Relaxed structures from a DFT study of these cases:
- methoxo(methyl)bis(methylcyclopentadienyl)hafnium adsorbed on a full inhibitor layer of trimethoxy(propyl)silane (bound by Si(nPr)(OMe)3 → SiC5H13O2* + CH2O* + ½ H2; 2.0 per nm²) on bare W(110)
- the reaction [CH2O]* + Hf(MeCp)2Me(OMe) → Me* + [CH2O]Hf(MeCp)2(OMe)* (Hf(MeCp)2Me(OMe) = methoxo(methyl)bis(methylcyclopentadienyl)hafnium) at a full inhibitor layer of trimethoxy(propyl)silane (bound by Si(nPr)(OMe)3 → SiC5H13O2* + CH2O* + ½ H2; 2.0 per nm²) on bare W(110)
- the reaction Hf(MeCp)2Me(OMe) → C14H19HfO* + H* (by C-H scission; Hf(MeCp)2Me(OMe) = methoxo(methyl)bis(methylcyclopentadienyl)hafnium) at a full inhibitor layer of trimethoxy(propyl)silane (bound by Si(nPr)(OMe)3 → SiC5H13O2* + CH2O* + ½ H2; 2.0 per nm²) on bare W(110)
- the reaction Hf(MeCp)2Me(OMe) → Hf(MeCp)2(OMe)* + Me* (Hf(MeCp)2Me(OMe) = methoxo(methyl)bis(methylcyclopentadienyl)hafnium) at a full inhibitor layer of trimethoxy(propyl)silane (bound by Si(nPr)(OMe)3 → SiC5H13O2* + CH2O* + ½ H2; 2.0 per nm²) on bare W(110)
- methoxo(methyl)bis(methylcyclopentadienyl)hafnium adsorbed on a full inhibitor layer of trimethoxy(propyl)silane (bound by Si(nPr)(OMe)3 → SiC5H13O2* + CH2O* + ½ H2; 2.0 per nm²), less one molecule per cell, on bare W(110)
- the reaction Hf(MeCp)2Me(OMe) → Hf(MeCp)2(OMe)* + Me* (Hf(MeCp)2Me(OMe) = methoxo(methyl)bis(methylcyclopentadienyl)hafnium) at a full inhibitor layer of trimethoxy(propyl)silane (bound by Si(nPr)(OMe)3 → SiC5H13O2* + CH2O* + ½ H2; 2.0 per nm²), less one molecule per cell, on bare W(110)

They can include metastable forms and reference structures, such as a clean host or a free molecule. Learned potentials proposed many of the starting structures, and made any amorphous part.

A slab (C12H30O6Si2W84), relaxed in r2SCAN+rVV10 with the first 42 atoms held:
134
Lattice="12.9382 0 0 -5.9863 11.47 0 0 0 27.5" pbc="T T F"
W 3.862 0.273 6
W 11.586 0.819 6
W 6.373 1.365 6
W 1.159 1.912 6
W 8.883 2.458 6
W 3.669 3.004 6
W -1.545 3.55 6
W 6.179 4.096 6
W 0.965 4.643 6
W 8.69 5.189 6
W 3.476 5.735 6
W -1.738 6.281 6
W 5.986 6.827 6
W 0.772 7.374 6
W 8.497 7.92 6
W 3.283 8.466 6
W -1.931 9.012 6
W 5.793 9.558 6
W 0.579 10.104 6
W -4.635 10.651 6
W 3.09 11.197 6
W 0 0 8.235
W 7.724 0.546 8.235
W 2.51 1.092 8.235
W 10.235 1.639 8.235
W 5.021 2.185 8.235
W -0.193 2.731 8.235
W 7.531 3.277 8.235
W 2.317 3.823 8.235
W 10.042 4.37 8.235
W 4.828 4.916 8.235
W -0.386 5.462 8.235
W 7.338 6.008 8.235
W 2.124 6.554 8.235
W -3.09 7.101 8.235
W 4.635 7.647 8.235
W -0.579 8.193 8.235
W 7.145 8.739 8.235
W 1.931 9.285 8.235
W -3.283 9.832 8.235
W 4.441 10.378 8.235
W -0.772 10.924 8.235
W 6.01 6.815 10.448
W 3.864 0.279 10.496
W 11.578 0.816 10.467
W 6.374 1.355 10.471
W 1.156 1.927 10.471
W 8.882 2.452 10.462
W 3.677 2.993 10.48
W -1.549 3.545 10.476
W 6.18 4.101 10.486
W 0.962 4.664 10.453
W 8.707 5.196 10.492
W 3.485 5.73 10.485
W -1.737 6.29 10.466
W 0.803 7.374 10.453
W 8.495 7.912 10.492
W 3.269 8.455 10.476
W -1.941 9.008 10.474
W 5.783 9.554 10.464
W 0.562 10.107 10.474
W -4.647 10.66 10.454
W 3.084 11.184 10.475
W 7.719 0.554 12.611
W 10.228 1.615 12.644
W -0.202 2.723 12.631
W 7.576 3.258 12.614
W 10.071 4.347 12.6
W 4.834 4.931 12.644
W -0.378 5.432 12.603
W 4.594 7.661 12.643
W -0.548 8.135 12.598
W 7.171 8.755 12.645
W 4.462 10.385 12.631
W 6.934 11.468 12.604
W 2.446 1.092 12.702
W 5.042 2.171 12.714
W 2.335 3.826 12.679
W 7.361 5.995 12.744
W 2.125 6.511 12.742
W -3.046 7.164 12.746
W 1.915 9.316 12.684
W -3.322 9.836 12.657
W -0.794 10.931 12.667
O -2.046 10.021 14.289
O 8.555 6.566 14.409
C -1.939 8.576 14.359
C 7.417 7.377 14.504
H -0.824 8.372 14.587
H 7.682 8.478 14.66
Si 3.096 2.792 14.828
Si 3.469 7.95 14.832
O 2.318 9.264 14.824
O 2.56 1.117 14.909
O 4.792 2.375 14.864
O 2.3 6.673 14.958
H 6.753 7.056 15.307
H -2.44 8.195 15.254
H -4.647 11.068 15.521
H 0.583 1.209 15.568
H 6.452 1.502 15.668
H 0.627 5.73 15.662
H 5.733 9.524 15.725
H 2.181 11.1 15.741
H 4.965 0.507 15.754
C 1.509 0.651 15.756
C 5.376 1.516 15.85
H 0.607 7.501 15.842
H 0.7 10.109 15.763
C 1.233 6.606 15.901
C 1.788 10.085 15.86
H 3.712 5.362 16.306
C 4.3 8.116 16.52
C 2.854 3.415 16.597
H 4.953 7.242 16.632
C 5.136 9.395 16.636
H 1.827 3.775 16.721
H 4.477 10.27 16.669
H 1.809 0.757 16.801
H 5.167 1.915 16.845
H 4.875 4.164 16.794
H 2.073 9.685 16.835
H 1.65 6.51 16.906
C 3.852 4.512 16.976
H 2.964 2.566 17.285
H 3.579 8.049 17.346
H 6.762 8.566 17.802
C 6.054 9.398 17.852
H 6.63 10.325 17.916
C 3.723 4.953 18.429
H 2.715 5.317 18.644
H 4.428 5.751 18.673
H 5.486 9.292 18.78
H 3.915 4.118 19.108

A slab (C26H50HfO7Si2W84), relaxed in r2SCAN+rVV10 with the first 42 atoms held:
170
Lattice="12.9382 0 0 -5.9863 11.47 0 0 0 27.5" pbc="T T F"
W 3.862 0.273 6
W 11.586 0.819 6
W 6.373 1.365 6
W 1.159 1.912 6
W 8.883 2.458 6
W 3.669 3.004 6
W -1.545 3.55 6
W 6.179 4.096 6
W 0.965 4.643 6
W 8.69 5.189 6
W 3.476 5.735 6
W -1.738 6.281 6
W 5.986 6.827 6
W 0.772 7.374 6
W 8.497 7.92 6
W 3.283 8.466 6
W -1.931 9.012 6
W 5.793 9.558 6
W 0.579 10.104 6
W -4.635 10.651 6
W 3.09 11.197 6
W 0 0 8.235
W 7.724 0.546 8.235
W 2.51 1.092 8.235
W 10.235 1.639 8.235
W 5.021 2.185 8.235
W -0.193 2.731 8.235
W 7.531 3.277 8.235
W 2.317 3.823 8.235
W 10.042 4.37 8.235
W 4.828 4.916 8.235
W -0.386 5.462 8.235
W 7.338 6.008 8.235
W 2.124 6.554 8.235
W -3.09 7.101 8.235
W 4.635 7.647 8.235
W -0.579 8.193 8.235
W 7.145 8.739 8.235
W 1.931 9.285 8.235
W -3.283 9.832 8.235
W 4.441 10.378 8.235
W -0.772 10.924 8.235
W 6.36 1.368 10.443
W 6.009 6.817 10.443
W 0.8 7.373 10.449
W 5.791 9.544 10.435
W -4.648 10.664 10.444
W 3.86 0.279 10.485
W 11.567 0.81 10.473
W 1.152 1.929 10.47
W 8.886 2.458 10.492
W 3.673 2.994 10.473
W -1.561 3.529 10.501
W 6.189 4.102 10.487
W 0.961 4.657 10.453
W 8.714 5.193 10.513
W 3.489 5.726 10.484
W -1.744 6.275 10.484
W 8.5 7.909 10.482
W 3.271 8.462 10.488
W -1.937 9.01 10.464
W 0.577 10.105 10.483
W 3.091 11.19 10.471
W 12.913 0.004 12.58
W 7.713 0.516 12.609
W -0.183 2.722 12.626
W 7.586 3.275 12.621
W 4.846 4.907 12.642
W -0.333 5.43 12.579
W -0.558 8.136 12.593
W 7.143 8.791 12.606
W -3.331 9.846 12.636
W -0.781 10.93 12.645
W 2.442 1.091 12.7
W 5.054 2.158 12.673
W 2.373 3.793 12.688
W 7.343 6.009 12.726
W 2.154 6.49 12.708
W -3.089 7.201 12.709
W 4.589 7.646 12.674
W 1.902 9.254 12.72
W 4.46 10.334 12.65
W 10.227 1.627 12.81
W 10.099 4.366 12.769
C 3.278 11.423 14.051
C -1.978 8.664 14.333
O -2.036 10.1 14.254
H 8.113 0.002 14.377
O 8.455 6.64 14.404
C 7.328 7.474 14.465
H 10.414 1.665 14.593
H -0.863 8.425 14.565
H 7.62 8.565 14.636
Si 3.182 2.76 14.829
O 2.507 1.142 14.903
O 4.85 2.217 14.853
H 7.185 2.76 14.874
Si 3.427 7.834 14.856
O 2.134 9 14.942
H 0.335 2.686 15.036
O -2.396 4.756 14.984
O 2.383 6.454 14.957
H 3.652 11.22 15.06
H -1.425 6.532 15.219
H 6.637 7.162 15.25
H -2.496 8.333 15.236
H 6.237 0.845 15.437
H 0.791 5.353 15.538
H 11.963 0.39 15.589
H -4.74 11.14 15.552
H 4.573 0.329 15.673
C 5.249 1.176 15.748
H 0.56 7.102 15.702
H 5.606 9.488 15.744
C 7.754 2.953 15.781
C -2.109 5.894 15.777
C 1.279 6.288 15.822
H 0.524 9.956 15.757
C 2.072 0.271 15.94
C -0.266 2.474 15.919
Hf 10.252 2.974 15.903
H 7.857 5.159 15.864
H -3.025 6.436 16.015
C 1.485 9.546 16.076
C 12.022 1.256 16.235
H 4.24 5.163 16.219
H -3.109 11.066 16.24
C 8.023 4.209 16.349
H 2.093 10.344 16.514
H 8.078 0.889 16.584
C 3.092 3.39 16.617
H 4.931 7.133 16.641
C 4.265 7.999 16.55
C 8.18 1.955 16.7
H -1.623 5.593 16.71
C 5.092 9.28 16.692
H 1.73 0.854 16.796
H 5.283 1.566 16.769
H 5.204 3.832 16.793
H 2.138 3.885 16.799
H 1.323 8.785 16.843
C 4.246 4.34 16.941
H 1.626 6.238 16.862
H 4.42 10.133 16.851
C -0.441 3.347 17.017
H -0.022 4.334 17.123
H 3.119 2.529 17.3
H 3.551 7.908 17.38
C 11.454 1.389 17.518
C 8.603 4.019 17.625
H 6.818 8.398 17.645
C 8.683 2.619 17.841
C 6.115 9.218 17.82
H 6.692 10.143 17.893
H 10.89 0.63 18.042
C -1.18 2.683 18.019
C 4.183 4.885 18.363
H 3.258 5.445 18.533
H 9.931 5.511 18.493
H 8.231 5.943 18.463
C 8.922 5.109 18.602
H 5.02 5.555 18.577
H 9.037 2.139 18.739
H 5.633 9.038 18.785
H 4.209 4.07 19.092
C -1.366 3.179 19.414
H -1.344 4.268 19.461
H 8.82 4.755 19.629
H 10.642 2.837 19.868
H -0.547 2.811 20.04

A slab (C26H50HfO7Si2W84), relaxed in r2SCAN+rVV10 with the first 42 atoms held:
170
Lattice="12.9382 0 0 -5.9863 11.47 0 0 0 27.5" pbc="T T F"
W 3.862 0.273 6
W 11.586 0.819 6
W 6.373 1.365 6
W 1.159 1.912 6
W 8.883 2.458 6
W 3.669 3.004 6
W -1.545 3.55 6
W 6.179 4.096 6
W 0.965 4.643 6
W 8.69 5.189 6
W 3.476 5.735 6
W -1.738 6.281 6
W 5.986 6.827 6
W 0.772 7.374 6
W 8.497 7.92 6
W 3.283 8.466 6
W -1.931 9.012 6
W 5.793 9.558 6
W 0.579 10.104 6
W -4.635 10.651 6
W 3.09 11.197 6
W 0 0 8.235
W 7.724 0.546 8.235
W 2.51 1.092 8.235
W 10.235 1.639 8.235
W 5.021 2.185 8.235
W -0.193 2.731 8.235
W 7.531 3.277 8.235
W 2.317 3.823 8.235
W 10.042 4.37 8.235
W 4.828 4.916 8.235
W -0.386 5.462 8.235
W 7.338 6.008 8.235
W 2.124 6.554 8.235
W -3.09 7.101 8.235
W 4.635 7.647 8.235
W -0.579 8.193 8.235
W 7.145 8.739 8.235
W 1.931 9.285 8.235
W -3.283 9.832 8.235
W 4.441 10.378 8.235
W -0.772 10.924 8.235
W 6.006 6.819 10.445
W 0.802 7.374 10.448
W 5.784 9.545 10.441
W -4.648 10.663 10.443
W 3.862 0.279 10.485
W 11.574 0.813 10.46
W 6.367 1.362 10.46
W 1.153 1.93 10.467
W 8.882 2.464 10.486
W 3.676 2.995 10.476
W -1.557 3.535 10.485
W 6.187 4.102 10.489
W 0.961 4.654 10.456
W 8.709 5.191 10.51
W 3.489 5.726 10.482
W -1.748 6.272 10.482
W 8.495 7.912 10.48
W 3.273 8.463 10.485
W -1.94 9.008 10.466
W 0.571 10.109 10.481
W 3.083 11.188 10.47
W 12.917 0.006 12.56
W 7.732 0.504 12.623
W 7.578 3.286 12.634
W 4.845 4.923 12.645
W -0.336 5.434 12.576
W -0.56 8.129 12.595
W 7.153 8.779 12.607
W -3.326 9.846 12.639
W 4.425 10.408 12.642
W 2.441 1.083 12.685
W 10.221 1.677 12.731
W 5.042 2.156 12.677
W -0.196 2.724 12.655
W 2.373 3.8 12.685
W 7.338 6.011 12.723
W 2.15 6.491 12.721
W -3.082 7.193 12.707
W 4.585 7.663 12.662
W 1.883 9.247 12.7
W -0.784 10.923 12.657
W 10.102 4.351 12.795
C -1.975 8.621 14.341
O -2.042 10.06 14.267
C 9.431 0.391 14.37
O 8.477 6.641 14.394
H 8.285 0.169 14.484
C 7.349 7.471 14.465
H 3.92 10.8 14.518
H -0.857 8.394 14.573
H 7.644 8.567 14.621
H 0.33 2.276 14.751
Si 3.144 2.756 14.834
Si 3.462 7.858 14.849
O 2.471 1.139 14.903
O 4.811 2.212 14.856
H 6.987 2.809 14.912
O 10.477 4.631 14.931
O 2.244 9.114 14.901
O 2.364 6.523 14.953
H -1.425 6.364 15.209
H -2.488 8.277 15.243
H 6.674 7.166 15.267
H 6.188 0.82 15.404
H 11.833 0.12 15.46
H 9.56 0.607 15.465
H 0.789 5.417 15.543
H -4.72 11.084 15.535
H 4.525 0.305 15.627
C -0.367 2.205 15.593
Hf 10.119 2.737 15.608
C 5.202 1.149 15.726
H 0.548 7.161 15.731
H 0.585 9.997 15.71
C 7.64 2.974 15.766
H 7.874 5.168 15.785
C -2.127 5.732 15.756
C 1.274 6.35 15.835
C 2.04 0.268 15.944
H 5.719 9.385 15.855
C 11.917 1.033 16.032
H -3.022 6.302 16.005
C 1.553 9.612 16.038
H 4.187 5.149 16.231
C 8.008 4.224 16.29
H -3.12 11.117 16.297
H 2.132 10.417 16.501
C -0.476 3.161 16.627
C 3.052 3.368 16.63
H -0.04 4.143 16.621
H 4.908 7.082 16.649
C 4.265 7.965 16.563
H 7.823 0.934 16.685
C 8.05 1.985 16.713
H -1.66 5.386 16.68
H 1.629 0.851 16.769
H 5.235 1.512 16.757
H 5.161 3.821 16.797
H 2.094 3.854 16.824
H 1.407 8.829 16.785
C 5.114 9.22 16.755
H 4.457 10.095 16.828
H 1.635 6.289 16.868
C 4.202 4.324 16.952
C 11.394 1.281 17.319
H 3.092 2.501 17.304
H 3.53 7.872 17.375
C 8.63 4.046 17.544
C -1.181 2.598 17.708
C 8.651 2.654 17.797
H 10.85 0.572 17.927
H 6.714 8.314 17.889
C 6.024 9.159 17.975
H 6.621 10.07 18.079
H 8.515 6.078 18.174
C 4.147 4.866 18.376
C 9.002 5.151 18.483
H 10.073 5.35 18.534
H 3.224 5.428 18.553
H 4.987 5.533 18.587
H 9.021 2.174 18.689
H 5.449 9.021 18.895
C -1.27 3.194 19.073
H 4.177 4.049 19.102
H -0.998 4.25 19.06
H 10.683 3.103 19.529
H 8.669 4.92 19.498
H -0.56 2.688 19.735
